Relaxed structures from a DFT study of these cases:
- a regular As-As bond with added F near the interface of Al2O3 on As-terminated In0.5Ga0.5As(001)
- a regular As-As bond near the interface of Al2O3 on As-terminated In0.5Ga0.5As(001)

They can include metastable forms and reference structures, such as a clean host or a free molecule. Learned potentials proposed many of the starting structures, and made any amorphous part.

A periodic cell (Al58As56FGa24H4In24O81, charge -1), relaxed in r2SCAN:
248
Lattice="11.849 0 0 0 11.7451 0 -0.5169 -0.4714 31.2563" pbc="T T T"
As 0.926 0.733 0.231
As 7.965 2.117 0.236
As 4.147 4.728 0.198
As 8.127 7.74 0.28
As 10.657 4.849 0.41
H 5.251 5.758 0.386
As 0.68 6.514 0.493
As 3.48 9.356 0.626
As 9.613 9.706 0.645
In 11.819 2.767 1.557
In 5.804 8.73 1.55
Ga 2.662 11.473 1.593
Ga 8.537 0.028 1.724
In 5.735 2.96 1.664
Ga 2.635 5.731 1.892
Ga 9.019 5.945 1.875
In 11.707 8.619 1.884
As 4.124 1.317 2.99
As 10.098 1.399 3.097
As 7.396 4.426 3.108
As 4.202 7.2 3.172
As 7.272 10.192 3.191
As 1.439 4.125 3.285
As 1.413 10.141 3.296
As 10.156 7.297 3.517
In 5.677 -0.062 4.618
Ga 8.705 2.841 4.561
Ga 2.872 2.733 4.657
In 5.731 5.732 4.685
Ga 2.829 8.65 4.66
In 11.606 11.633 4.653
In 11.744 5.652 4.766
Ga 8.669 8.77 4.754
As 1.446 1.304 6.104
As 7.342 1.374 6.06
As 4.19 4.21 6.147
As 10.042 4.236 6.135
As 1.48 7.196 6.148
As 7.306 7.244 6.143
As 4.153 10.164 6.113
As 10.06 10.194 6.186
Ga 8.691 -0.073 7.58
In 5.789 2.782 7.631
In 11.698 2.788 7.573
Ga 2.818 5.712 7.581
Ga 8.696 5.762 7.574
In 5.739 8.72 7.624
In 11.692 8.668 7.595
Ga 2.79 11.593 7.594
As 10.084 1.343 9.037
As 1.429 4.28 9.034
As 4.156 7.19 9.037
As 10.067 7.209 9.048
As 4.168 1.304 9.067
As 7.355 4.305 9.067
As 1.444 10.135 9.064
As 7.356 10.197 9.057
In -0.159 -0.122 10.504
Ga 2.802 2.81 10.484
Ga 8.748 2.832 10.49
In 11.644 5.711 10.517
In 5.732 5.756 10.545
Ga 2.796 8.627 10.515
Ga 8.719 8.716 10.515
In 5.78 -0.122 10.584
As 1.401 1.407 11.942
As 7.399 1.417 11.984
As 4.149 4.245 11.989
As 10.097 4.216 12.016
As 1.388 7.174 11.962
As 7.343 7.236 11.968
As 4.206 10.059 11.96
As 10.118 10.165 11.975
Ga 2.811 -0.13 13.247
Ga 8.824 -0.013 13.418
Ga 2.695 5.655 13.424
Ga 8.685 5.72 13.382
In 5.824 2.872 13.506
In -0.172 8.655 13.464
In -0.148 2.801 13.579
In 5.791 8.649 13.563
As 4.145 1.297 14.713
As 1.43 10.278 14.736
As 4.041 7.091 14.838
As 10.01 7.137 14.844
As 7.506 10.265 14.804
As 7.34 4.428 15.022
As 10.145 1.347 15.11
As 1.406 4.263 15.101
Ga 2.907 8.883 16.111
In 5.713 -0.152 16.189
Ga 8.819 8.766 16.295
Ga 2.805 2.547 16.378
Ga 8.711 2.936 16.453
In 5.531 5.736 16.54
In 11.564 5.802 16.486
In -0.061 -0.224 16.579
As 0.828 8.006 17.431
As 6.623 7.974 17.458
As 4.737 9.65 17.581
H 8.427 0.34 17.71
As 2.14 0.604 17.746
As 7.316 1.375 17.728
As 4.556 3.552 17.724
As 10.69 9.467 17.893
As 9.998 4.509 18.224
H 1.189 7.736 18.879
Al 3.014 3.919 19.454
O 9.501 -0.298 19.766
O 1.396 4.616 19.757
O 6.845 5.858 19.792
O -0.044 1.905 19.934
Al -0.177 3.698 19.852
Al 8.603 5.697 19.948
Al 6.859 7.822 19.906
Al 1.564 1.024 20.061
Al 7.403 1.695 20.183
O 6.821 9.591 20.156
O 4.381 0.296 20.313
F 3.991 9.322 20.262
O 8.732 7.471 20.383
Al 10.345 0.997 20.479
O 9.084 2.299 20.507
Al 8.176 10.663 20.546
O 3.809 5.117 20.588
Al 5.329 10.622 20.601
O 2.735 2.469 20.661
O 6.041 2.75 20.727
Al 4.468 1.876 20.837
O 7.006 0.163 20.948
Al 5.463 5.718 20.895
Al 2.104 5.793 21.061
O 5.499 7.456 21.158
O 1.093 -0.141 21.257
O 2.584 7.441 21.445
O 11.129 3.809 21.58
O 8.742 4.939 21.575
O 0.332 6.353 21.601
Al 9.786 8.243 21.65
O -0.356 8.876 21.844
Al 4.097 8.42 21.861
O 9.04 9.852 21.89
Al 9.315 3.291 21.996
O 4.865 10.068 22.244
O 10.461 0.711 22.268
O 6.247 5.085 22.404
Al 1.05 7.825 22.373
Al 0.623 10.382 22.351
O 4.387 2.609 22.545
Al 6.159 3.291 22.483
O 1.934 4.709 22.513
Al 0.14 4.957 22.623
O 7.783 2.539 22.665
Al 2.683 3.158 22.765
Al 7.913 5.864 22.894
O 9.222 7.16 22.984
O 1.915 9.397 23.003
Al 9.704 10.825 23.206
Al 11.388 1.801 23.334
O 1.231 2.34 23.327
O 10.092 2.975 23.667
O 4.066 7.754 23.671
Al 4.861 11.005 23.694
O 5.918 0.779 23.84
O 11.385 10.715 23.813
Al 7.511 1.468 24.039
O 8.503 0.009 24.076
O 1.192 7.314 24.085
O 3.559 0.522 24.181
O 6.089 3.201 24.338
O 11.42 5.159 24.319
O 7.045 6.966 24.282
O 8.321 4.836 24.36
Al 4.637 1.963 24.473
Al 2.592 8.577 24.523
O 6.173 10.037 24.503
O 3.184 3.283 24.635
Al 8.761 7.682 24.636
O 9.043 9.402 24.558
Al 5.324 7.205 24.753
Al 9.943 4.27 24.889
O 3.77 9.967 24.917
O -0.09 1.381 25.039
Al 6.653 4.72 25.073
Al 7.758 10.447 25.067
Al 1.498 2.352 25.233
O 5.045 5.499 25.263
Al 0.779 6.111 25.307
Al -0.165 -0.318 25.4
Al 3.018 -0.305 25.705
O 7.918 1.691 25.819
Al 3.565 4.61 25.804
O 2.423 5.877 25.942
O 1.335 10.737 25.94
O 9.53 6.958 25.987
Al 5.325 9.844 26.068
O 2.44 1.286 26.326
O 4.934 2.009 26.298
O 0.946 3.637 26.262
O 5.32 8.076 26.321
O 2.211 8.419 26.297
O 10.294 0.002 26.506
O 9.864 3.459 26.452
Al 9.555 1.662 26.595
Al 6.566 2.389 26.734
O 6.822 4.154 26.726
O 7.14 10.247 26.7
O 0.27 6.704 26.911
O 4.43 11.137 26.923
Al 10.563 7.542 27.255
O 11.135 9.237 27.282
Al 1.128 9.534 27.325
O 3.475 3.856 27.46
Al 2.136 6.973 27.458
Al 3.5 2.037 27.554
Al 1.105 3.646 27.99
Al 5.209 7.609 28.046
Al 10.624 10.809 28.02
O 3.831 6.523 28.238
Al 9.697 3.711 28.292
Al 6.762 4.864 28.333
O 9.396 1.931 28.371
O 6.91 2.046 28.404
O 6.601 6.596 28.447
O 8.431 8.47 28.446
Al 7.7 10.019 28.355
O 0.468 11.114 28.39
O 1.783 8.443 28.65
O 1.854 2.128 28.653
O 11.353 4.097 28.701
O 1.676 5.297 28.705
Al 4.764 11.248 28.681
O 8.465 4.905 28.772
O 4.718 9.153 28.782
O 9.063 11.123 28.782
O 4.459 1.357 28.93
O 10.341 6.747 28.852
Al 3.613 4.895 28.968
Al 8.448 6.849 29.125
O 6.551 11.193 29.082
Al 8.017 0.837 29.202
O 5.425 4.113 29.197
O 2.988 11.044 29.21
Al -0.08 5.73 29.343
Al 1.552 0.451 29.356
Al 3.07 9.274 29.57
Al 5.691 2.378 29.685
H 9.537 9.405 30.474

A periodic cell (Al58As56FGa24H4In24O81, charge -1), relaxed in r2SCAN:
248
Lattice="11.849 0 0 0 11.7451 0 -0.5169 -0.4714 31.2563" pbc="T T T"
As 0.902 0.737 0.209
As 7.975 2.101 0.244
As 4.146 4.723 0.211
As 8.096 7.739 0.249
As 10.621 4.829 0.394
H 5.251 5.745 0.431
As 0.646 6.495 0.493
As 9.575 9.698 0.641
As 3.443 9.357 0.653
In 11.775 2.753 1.557
In 5.765 8.719 1.564
Ga 2.614 11.474 1.601
Ga 8.506 0.01 1.735
In 5.706 2.933 1.67
Ga 8.975 5.935 1.847
Ga 2.598 5.718 1.891
In 11.661 8.601 1.879
As 4.07 1.312 2.988
As 10.054 1.389 3.1
As 7.353 4.419 3.093
As 4.146 7.191 3.175
As 7.221 10.188 3.193
As 1.387 4.119 3.279
As 1.349 10.138 3.286
As 10.095 7.284 3.501
Ga 8.646 2.833 4.556
In 5.604 11.667 4.621
Ga 2.808 2.725 4.657
In 5.67 5.707 4.674
Ga 2.755 8.645 4.654
Ga 8.605 8.752 4.746
In 11.539 11.613 4.658
In 11.675 5.637 4.758
As 7.264 1.374 6.045
As 1.369 1.3 6.093
As 4.117 4.205 6.139
As 9.966 4.232 6.129
As 1.395 7.197 6.135
As 7.226 7.236 6.126
As 4.056 10.167 6.109
As 9.979 10.182 6.179
Ga 8.595 -0.087 7.565
In 5.706 2.773 7.627
In 11.611 2.77 7.564
Ga 2.734 5.713 7.562
Ga 8.605 5.755 7.566
In 5.636 8.704 7.597
In 11.598 8.655 7.596
Ga 2.69 11.598 7.602
As 9.985 1.33 9.016
As 1.335 4.286 9.001
As 4.058 7.187 9.023
As 9.954 7.209 9.042
As 7.232 10.193 9.023
As 4.066 1.32 9.064
As 7.258 4.307 9.06
As 1.329 10.139 9.064
In 11.548 -0.144 10.52
Ga 2.701 2.846 10.477
Ga 8.649 2.816 10.468
In 11.539 5.695 10.486
In 5.629 5.758 10.543
Ga 2.688 8.629 10.497
Ga 8.56 8.704 10.494
In 5.661 -0.134 10.565
As 1.288 1.421 11.889
As 7.27 1.419 11.947
As 1.267 7.174 11.923
As 4.093 10.05 11.945
As 9.99 4.207 11.984
As 4.029 4.291 12.007
As 7.209 7.237 11.99
As 9.899 10.173 11.956
Ga 2.689 -0.111 13.191
Ga 8.586 -0.034 13.45
Ga 2.598 5.746 13.449
Ga 8.564 5.683 13.365
In 11.446 8.597 13.354
In 11.601 2.796 13.539
In 5.715 2.881 13.476
In 5.651 8.661 13.604
As 1.162 10.288 14.521
As 4.117 1.224 14.656
As 9.897 7.074 14.824
As 3.889 7.184 14.943
As 7.34 10.224 14.922
As 9.993 1.367 15.043
As 7.241 4.389 15.01
As 1.323 4.252 15.053
Ga 2.559 9.004 16.018
Ga 2.828 2.584 16.212
Ga 8.686 8.593 16.38
In 11.519 11.403 16.382
In 5.492 11.46 16.361
Ga 8.617 2.903 16.475
In 11.441 5.716 16.462
In 5.526 5.787 16.554
As 0.642 7.96 17.348
As 6.461 8.075 17.32
As 1.856 0.671 17.595
As 4.54 3.555 17.641
H 8.366 0.258 17.687
As 3.436 10.528 17.721
As 7.254 1.292 17.757
As 10.569 9.436 17.845
As 9.948 4.429 18.222
H 1.112 7.763 18.776
Al 3.076 3.937 19.417
Al 6.31 8.024 19.723
F 4.823 9.31 19.745
O 9.674 -0.272 19.752
Al -0.135 3.733 19.835
O 1.456 4.636 19.765
O 0.054 1.937 19.936
Al 8.704 5.867 19.943
O 6.929 6.167 19.926
Al 1.633 1.023 20.021
Al 7.491 1.636 20.194
O 4.624 0.269 20.342
O 9.481 7.362 20.26
O 7.117 9.487 20.273
Al 10.45 1.032 20.5
O 9.154 2.282 20.533
O 2.837 2.404 20.452
Al 8.446 10.572 20.543
O 3.882 5.117 20.57
O 6.127 2.708 20.737
Al 5.665 10.661 20.664
Al 4.531 1.869 20.8
O 7.21 0.064 20.976
Al 2.177 5.809 21.05
Al 5.523 5.76 20.953
O 5.347 7.469 21.237
O 1.271 -0.131 21.26
O 2.653 7.483 21.427
O 8.741 4.948 21.546
O 11.183 3.847 21.57
O 0.433 6.376 21.65
Al 10.059 8.179 21.638
O -0.14 8.913 21.87
O 9.299 9.809 21.895
Al 9.359 3.333 21.982
Al 4.083 8.383 22.08
O 4.812 10.042 22.163
O 10.599 0.721 22.281
O 6.284 5.083 22.433
Al 1.164 7.83 22.419
Al 0.799 10.399 22.37
O 4.403 2.628 22.509
Al 6.215 3.286 22.471
O 2.024 4.741 22.522
Al 0.21 4.963 22.63
O 7.847 2.549 22.678
Al 2.775 3.235 22.908
Al 7.979 5.888 22.881
O 9.327 7.151 22.979
O 2.104 9.389 23.027
Al 9.849 10.809 23.217
Al 11.461 1.841 23.351
O 1.305 2.398 23.369
O 10.159 3.009 23.659
Al 4.886 10.988 23.652
O 5.971 0.761 23.787
O 4.113 7.716 23.789
O -0.318 10.72 23.826
O 8.585 -0.009 24.025
Al 7.579 1.437 24.008
O 1.262 7.354 24.142
O 3.615 0.519 24.187
O 7.129 7.028 24.25
O 6.121 3.178 24.325
O -0.345 5.163 24.333
O 8.366 4.848 24.364
O 6.229 10.026 24.443
Al 4.712 1.941 24.484
Al 8.86 7.688 24.611
Al 2.655 8.581 24.614
O 9.148 9.408 24.57
O 3.278 3.305 24.687
Al 5.44 7.204 24.81
Al 9.999 4.296 24.893
O 3.85 9.973 24.926
Al 7.826 10.434 25.008
O -0.022 1.394 25.052
Al 6.719 4.663 25.079
Al 1.547 2.359 25.277
O 5.149 5.502 25.308
Al 0.845 6.114 25.337
Al -0.073 -0.31 25.416
Al 3.094 -0.303 25.728
O 7.975 1.662 25.798
Al 3.656 4.634 25.856
O 2.493 5.885 25.968
O 9.621 6.942 25.961
Al 5.411 9.864 26.048
O 1.421 10.728 25.96
O 2.506 1.288 26.34
O 5.001 1.973 26.303
O 1.011 3.649 26.296
O 9.915 3.458 26.446
O 5.407 8.103 26.354
O 2.299 8.427 26.369
O 10.368 0.006 26.501
Al 9.612 1.658 26.589
O 7.205 10.278 26.648
Al 6.633 2.341 26.746
O 6.881 4.105 26.733
O 0.333 6.707 26.938
O 4.496 11.123 26.936
Al 10.614 7.547 27.254
O 11.197 9.238 27.289
Al 1.19 9.54 27.369
O 3.56 3.854 27.488
Al 2.187 6.966 27.508
Al 3.563 2.035 27.575
Al 1.153 3.649 28.024
Al 10.683 10.812 28.017
Al 5.258 7.618 28.075
Al 9.745 3.705 28.295
Al 6.809 4.844 28.332
O 3.888 6.519 28.264
Al 7.759 10.017 28.308
O 9.448 1.924 28.364
O 6.965 2.02 28.415
O 6.643 6.578 28.433
O 8.468 8.457 28.39
O 0.527 11.117 28.389
O 1.912 2.131 28.667
O -0.452 4.102 28.71
O 1.728 5.301 28.721
O 1.813 8.433 28.697
Al 4.813 11.222 28.698
O 8.513 4.904 28.755
O 10.375 6.753 28.846
O 4.751 9.149 28.827
O 9.117 11.113 28.765
O 4.515 1.34 28.941
Al 3.677 4.89 29.003
Al 8.481 6.847 29.106
O 6.608 11.166 29.062
Al 8.069 0.816 29.216
O 5.488 4.101 29.226
O 3.03 11.041 29.222
Al -0.044 5.743 29.341
Al 1.598 0.455 29.375
Al 3.1 9.273 29.611
Al 5.748 2.361 29.7
H 9.499 9.425 30.474

A periodic cell (Al58As56FGa24H4In24O81, charge -1), relaxed in r2SCAN:
248
Lattice="11.849 0 0 0 11.7451 0 -0.5169 -0.4714 31.2563" pbc="T T T"
As 0.91 0.732 0.212
As 4.147 4.734 0.205
As 7.976 2.118 0.25
As 8.107 7.738 0.266
As 10.631 4.832 0.407
H 5.252 5.756 0.423
As 0.655 6.499 0.504
As 3.451 9.343 0.618
As 9.587 9.702 0.65
In 11.792 2.752 1.557
In 5.772 8.722 1.554
Ga 2.629 11.459 1.587
Ga 8.514 0.019 1.734
In 5.712 2.942 1.667
Ga 2.612 5.722 1.897
Ga 8.987 5.935 1.862
In 11.671 8.603 1.888
As 4.085 1.306 2.983
As 10.07 1.39 3.103
As 7.364 4.418 3.102
As 4.165 7.196 3.179
As 7.233 10.187 3.192
As 1.406 4.116 3.283
As 1.373 10.134 3.288
As 10.113 7.282 3.513
Ga 8.665 2.833 4.56
In 5.626 11.671 4.62
Ga 2.831 2.721 4.656
In 5.691 5.715 4.681
Ga 2.779 8.646 4.66
In 11.564 11.615 4.657
In 11.7 5.636 4.764
Ga 8.624 8.755 4.751
As 1.397 1.296 6.099
As 7.29 1.37 6.051
As 4.143 4.201 6.143
As 9.993 4.229 6.135
As 1.424 7.193 6.142
As 7.255 7.234 6.138
As 4.086 10.168 6.115
As 10.008 10.181 6.183
Ga 8.627 -0.087 7.569
In 5.736 2.772 7.632
In 11.643 2.77 7.567
Ga 2.766 5.71 7.567
Ga 8.64 5.753 7.575
In 5.669 8.708 7.604
In 11.63 8.654 7.6
Ga 2.723 11.596 7.61
As 10.021 1.327 9.022
As 1.37 4.282 9.01
As 4.094 7.186 9.028
As 7.27 10.191 9.033
As 4.103 1.316 9.075
As 7.295 4.301 9.068
As 9.996 7.203 9.055
As 1.367 10.132 9.073
In 11.589 -0.146 10.521
Ga 2.739 2.844 10.484
Ga 8.689 2.813 10.476
In 11.586 5.694 10.504
In 5.671 5.761 10.545
Ga 2.729 8.623 10.508
Ga 8.605 8.703 10.499
In 5.703 -0.133 10.579
As 1.325 1.417 11.897
As 1.321 7.167 11.947
As 7.321 1.414 11.964
As 10.033 4.202 11.997
As 4.073 4.294 12.008
As 7.257 7.235 11.994
As 4.134 10.047 11.958
As 9.951 10.168 11.964
Ga 2.727 -0.113 13.2
Ga 8.616 5.689 13.373
In 11.502 8.599 13.368
Ga 8.644 -0.044 13.461
In 5.766 2.895 13.473
Ga 2.662 5.741 13.475
In -0.206 2.789 13.553
In 5.703 8.656 13.605
As 4.156 1.245 14.641
As 1.218 10.28 14.551
As 9.949 7.081 14.839
As 7.402 10.209 14.929
As 7.282 4.407 15.015
As 3.97 7.172 14.97
As 10.055 1.349 15.076
As 1.372 4.238 15.068
Ga 2.647 8.997 16.024
Ga 2.881 2.57 16.236
In 5.57 -0.242 16.306
Ga 8.719 8.58 16.4
In -0.245 11.398 16.438
Ga 8.644 2.906 16.452
In 11.517 5.737 16.462
In 5.608 5.806 16.617
As 0.719 7.97 17.369
As 6.576 8.048 17.483
As 1.97 0.62 17.631
H 8.384 0.303 17.703
As 7.27 1.337 17.749
As 4.568 3.565 17.659
As 3.603 10.489 17.701
As 10.619 9.415 17.883
As 10.018 4.455 18.233
H 1.19 7.751 18.793
Al 3.081 3.935 19.422
O 9.587 -0.265 19.755
Al -0.109 3.714 19.849
O 1.463 4.632 19.752
O 6.909 5.82 19.798
O 0.039 1.916 19.892
Al 8.662 5.692 19.94
Al 6.937 7.82 19.869
Al 1.633 1.012 20.033
Al 7.457 1.69 20.193
F 4.28 9.276 20.177
O 6.934 9.597 20.155
O 4.484 0.281 20.339
O 8.809 7.457 20.385
Al 10.42 1.029 20.473
O 9.137 2.308 20.517
O 2.806 2.425 20.488
Al 8.284 10.666 20.529
O 3.881 5.12 20.572
O 6.084 2.735 20.739
Al 5.485 10.644 20.651
Al 4.501 1.877 20.827
Al 5.541 5.71 20.899
O 7.098 0.149 20.974
Al 2.185 5.811 21.043
O 1.163 -0.14 21.235
O 5.621 7.438 21.195
O 2.672 7.473 21.411
O 11.208 3.804 21.586
O 8.811 4.948 21.584
O 0.414 6.369 21.583
Al 9.858 8.238 21.642
Al 4.214 8.412 21.831
O -0.283 8.881 21.824
O 9.132 9.859 21.881
Al 9.366 3.301 22.004
O 4.903 10.075 22.249
O 10.545 0.744 22.263
Al 1.131 7.847 22.35
Al 0.674 10.393 22.34
O 6.302 5.075 22.42
O 4.392 2.637 22.528
Al 6.198 3.288 22.485
O 2.008 4.746 22.516
Al 0.205 4.982 22.615
O 7.832 2.552 22.673
Al 2.755 3.239 22.905
Al 7.966 5.878 22.89
O 9.292 7.168 22.986
O 1.967 9.418 23
Al 9.758 10.83 23.207
Al 11.45 1.842 23.334
O 1.295 2.387 23.364
O 10.143 2.999 23.675
O 4.13 7.767 23.662
Al 4.897 11.017 23.697
O 5.959 0.796 23.82
O 11.436 10.72 23.805
Al 7.559 1.474 24.036
O 8.556 0.022 24.068
O 1.265 7.321 24.06
O 3.605 0.54 24.199
O 6.119 3.205 24.338
O -0.369 5.177 24.314
O 7.103 6.998 24.266
O 8.364 4.852 24.368
Al 4.694 1.964 24.499
Al 2.654 8.591 24.508
O 6.221 10.064 24.503
Al 8.815 7.697 24.628
O 9.094 9.418 24.556
O 3.255 3.31 24.687
Al 5.388 7.226 24.748
Al 9.993 4.297 24.895
O 3.82 9.983 24.917
O -0.044 1.385 25.033
Al 6.699 4.718 25.073
Al 7.81 10.462 25.067
Al 1.525 2.35 25.275
O 5.105 5.522 25.273
Al 0.829 6.146 25.295
Al -0.126 -0.314 25.393
Al 3.064 -0.297 25.717
O 7.958 1.695 25.82
Al 3.633 4.643 25.844
O 2.461 5.882 25.948
O 1.379 10.75 25.934
O 9.579 6.967 25.979
Al 5.377 9.861 26.07
O 2.487 1.291 26.347
O 4.984 2.005 26.316
O 0.976 3.632 26.294
O 5.368 8.095 26.321
O 2.256 8.429 26.282
O 10.337 0.017 26.503
O 9.904 3.474 26.455
Al 9.596 1.676 26.597
O 6.856 4.155 26.73
O 7.19 10.265 26.699
Al 6.614 2.389 26.75
O 0.312 6.728 26.898
O 4.472 11.141 26.933
Al 10.603 7.556 27.252
O 11.174 9.253 27.275
Al 1.169 9.543 27.312
O 3.529 3.87 27.482
Al 2.172 6.987 27.455
Al 3.544 2.05 27.574
Al 1.137 3.656 28.017
Al 5.245 7.623 28.045
Al 10.669 10.825 28.02
O 3.869 6.533 28.234
Al 9.733 3.722 28.299
Al 6.796 4.874 28.335
O 9.436 1.941 28.373
O 6.955 2.058 28.42
O 6.637 6.606 28.435
O 8.473 8.478 28.437
Al 7.746 10.029 28.355
O 0.516 11.126 28.381
O 1.822 8.457 28.637
O 1.898 2.142 28.672
O -0.463 4.108 28.72
O 1.708 5.314 28.714
Al 4.805 11.255 28.692
O 8.501 4.921 28.765
O 10.38 6.759 28.847
O 4.752 9.161 28.793
O 9.108 11.134 28.784
O 4.505 1.366 28.942
Al 3.65 4.912 28.989
Al 8.481 6.858 29.119
O 6.594 11.198 29.084
Al 8.058 0.844 29.216
O 5.468 4.128 29.219
O 3.029 11.059 29.224
Al 1.587 0.46 29.364
Al -0.048 5.743 29.354
Al 3.099 9.285 29.573
Al 5.733 2.391 29.7
H 9.517 9.419 30.484

A periodic cell (Al58As56FGa24H4In24O81, net moment 1 μB), relaxed in r2SCAN:
248
Lattice="11.849 0 0 0 11.7451 0 -0.5169 -0.4714 31.2563" pbc="T T T"
As 0.918 0.72 0.226
As 4.138 4.719 0.204
As 7.966 2.103 0.257
As 8.117 7.731 0.275
As 10.638 4.825 0.413
H 5.242 5.744 0.412
As 0.661 6.491 0.505
As 3.467 9.337 0.618
As 9.6 9.694 0.652
In 5.79 8.717 1.546
In 11.804 2.745 1.56
Ga 2.647 11.451 1.591
Ga 8.523 0.009 1.736
In 5.719 2.938 1.67
Ga 2.619 5.71 1.9
Ga 9.001 5.927 1.872
In 11.688 8.599 1.889
As 4.105 1.295 2.994
As 10.085 1.379 3.106
As 7.379 4.407 3.112
As 4.184 7.185 3.173
As 7.253 10.171 3.199
As 1.42 4.103 3.292
As 1.397 10.12 3.297
As 10.135 7.277 3.52
Ga 8.686 2.821 4.563
In 5.654 11.659 4.622
Ga 2.851 2.708 4.659
In 5.708 5.71 4.682
Ga 2.809 8.626 4.662
In 11.588 11.608 4.653
In 11.721 5.63 4.766
Ga 8.647 8.747 4.756
As 1.424 1.278 6.109
As 7.322 1.35 6.064
As 4.168 4.188 6.149
As 10.02 4.215 6.142
As 7.283 7.218 6.146
As 4.128 10.14 6.121
As 1.457 7.171 6.153
As 10.039 10.172 6.189
Ga 8.669 -0.097 7.58
In 5.765 2.758 7.627
In 11.673 2.76 7.57
Ga 2.793 5.683 7.579
Ga 8.669 5.738 7.574
In 11.665 8.643 7.591
In 5.713 8.692 7.621
Ga 2.761 11.566 7.596
As 10.061 1.319 9.045
As 1.405 4.248 9.039
As 4.131 7.161 9.041
As 4.143 1.279 9.067
As 7.33 4.278 9.073
As 10.038 7.187 9.053
As 1.41 10.109 9.073
As 7.33 10.17 9.057
In 11.657 -0.149 10.514
Ga 2.773 2.774 10.481
Ga 8.722 2.806 10.49
In 5.703 5.725 10.543
In 11.613 5.679 10.503
Ga 2.763 8.594 10.506
Ga 8.685 8.691 10.512
In 5.756 -0.146 10.573
As 4.178 10.03 11.949
As 1.384 1.368 11.958
As 7.369 1.39 11.988
As 4.12 4.208 11.994
As 10.071 4.191 12.019
As 1.354 7.141 11.958
As 7.31 7.21 11.975
As 10.069 10.146 11.992
Ga 2.798 -0.176 13.252
Ga 8.775 -0.031 13.436
Ga 2.648 5.609 13.403
Ga 8.654 5.691 13.375
In -0.213 8.622 13.444
In 5.797 2.839 13.508
In 5.75 8.628 13.546
In -0.176 2.769 13.569
As 4.115 1.262 14.736
As 1.381 10.25 14.731
As 4.008 7.042 14.823
As 9.975 7.114 14.843
As 7.439 10.245 14.842
As 7.32 4.4 15.024
As 10.117 1.327 15.117
As 1.378 4.227 15.101
Ga 2.723 8.725 16.073
In 5.76 -0.031 16.266
Ga 8.813 8.758 16.291
Ga 2.765 2.516 16.391
Ga 8.713 2.938 16.457
In 5.48 5.665 16.527
In 11.513 5.743 16.461
In -0.089 -0.237 16.581
As 4.747 9.531 17.331
As 0.739 7.943 17.455
As 6.592 7.898 17.455
As 2.118 0.557 17.737
As 4.544 3.507 17.716
H 8.461 0.345 17.752
As 7.362 1.39 17.802
As 10.652 9.458 17.905
As 9.988 4.497 18.24
H 1.166 7.714 18.888
Al 3.024 3.938 19.447
O 1.414 4.651 19.746
O 9.561 -0.269 19.765
O 6.863 5.881 19.784
O -0.022 1.945 19.93
Al -0.157 3.734 19.864
Al 6.89 7.845 19.92
Al 1.568 1.047 20.041
Al 8.616 5.708 19.96
F 4.198 9.367 20.127
O 6.889 9.623 20.105
O 4.491 0.328 20.256
Al 7.428 1.714 20.272
O 8.753 7.487 20.379
Al 10.385 1.03 20.498
O 9.112 2.32 20.526
Al 8.25 10.674 20.537
O 2.754 2.462 20.568
O 3.831 5.151 20.559
Al 5.448 10.689 20.64
O 6.048 2.769 20.734
Al 4.467 1.901 20.817
Al 5.484 5.74 20.892
O 7.063 0.15 20.994
Al 2.135 5.833 21.043
O 1.109 -0.114 21.245
O 5.541 7.482 21.16
O 2.619 7.504 21.385
O 11.148 3.853 21.588
O 8.745 4.961 21.587
O 0.373 6.388 21.584
Al 9.822 8.251 21.65
Al 4.138 8.456 21.822
O -0.326 8.901 21.824
O 9.079 9.862 21.888
Al 9.332 3.322 22.013
O 4.854 10.106 22.223
O 10.492 0.745 22.281
Al 0.636 10.414 22.349
O 6.251 5.106 22.401
Al 1.087 7.866 22.351
O 4.371 2.64 22.527
Al 6.153 3.316 22.486
O 1.971 4.755 22.505
O 7.784 2.552 22.649
Al 0.171 5.001 22.624
Al 2.707 3.224 22.855
Al 7.918 5.896 22.908
O 9.263 7.172 22.981
O 1.936 9.428 22.99
Al 9.715 10.827 23.227
Al 11.402 1.841 23.351
O 1.241 2.4 23.353
O 4.093 7.78 23.642
O 10.097 3.01 23.678
Al 4.859 11.023 23.696
O 5.919 0.799 23.818
O 11.4 10.726 23.813
Al 7.513 1.488 24.038
O 8.509 0.032 24.067
O 1.227 7.331 24.056
O 3.563 0.544 24.186
O 7.071 7.031 24.239
O 6.093 3.208 24.33
O 11.442 5.188 24.317
O 8.318 4.861 24.374
Al 4.651 1.97 24.49
Al 2.617 8.597 24.509
O 9.06 9.433 24.549
O 6.182 10.062 24.492
Al 8.786 7.712 24.626
O 3.215 3.312 24.662
Al 5.353 7.231 24.73
Al 9.956 4.31 24.904
O 3.783 9.987 24.908
O -0.077 1.393 25.042
Al 6.663 4.703 25.095
Al 7.766 10.471 25.064
Al 1.497 2.364 25.264
O 5.079 5.523 25.258
Al 0.798 6.152 25.297
Al -0.156 -0.307 25.403
Al 3.029 -0.29 25.712
O 7.92 1.701 25.822
Al 3.596 4.642 25.828
O 2.435 5.892 25.936
O 1.349 10.752 25.936
O 9.551 6.974 25.972
Al 5.34 9.858 26.066
O 2.455 1.301 26.335
O 4.951 2.009 26.306
O 0.949 3.646 26.285
O 5.333 8.09 26.307
O 2.225 8.433 26.282
O 10.3 0.018 26.504
O 9.867 3.478 26.457
Al 9.56 1.678 26.601
O 6.82 4.145 26.744
O 7.152 10.257 26.693
Al 6.577 2.378 26.767
O 0.284 6.731 26.899
O 4.441 11.146 26.922
Al 10.572 7.559 27.254
O 11.145 9.255 27.274
Al 1.139 9.546 27.317
O 3.501 3.872 27.469
Al 2.146 6.99 27.454
Al 3.511 2.053 27.568
Al 1.107 3.656 28.009
Al 5.218 7.618 28.034
Al 10.637 10.825 28.02
O 3.841 6.532 28.23
Al 9.703 3.72 28.306
Al 6.766 4.871 28.347
O 9.403 1.94 28.375
O 6.922 2.052 28.433
O 6.609 6.605 28.436
O 8.448 8.474 28.432
Al 7.714 10.024 28.351
O 0.483 11.13 28.382
O 1.795 8.456 28.638
O 1.869 2.142 28.665
O 11.358 4.106 28.716
O 1.682 5.311 28.709
Al 4.775 11.255 28.683
O 8.472 4.918 28.773
O 10.355 6.756 28.848
O 4.727 9.16 28.775
O 9.076 11.128 28.784
O 4.473 1.364 28.935
Al 3.62 4.91 28.981
Al 8.457 6.857 29.121
O 6.563 11.195 29.079
Al 8.027 0.836 29.22
O 5.435 4.123 29.219
O 3.001 11.053 29.215
Al 1.564 0.458 29.362
Al -0.072 5.74 29.354
Al 3.08 9.281 29.567
Al 5.695 2.387 29.709
H 9.525 9.408 30.484
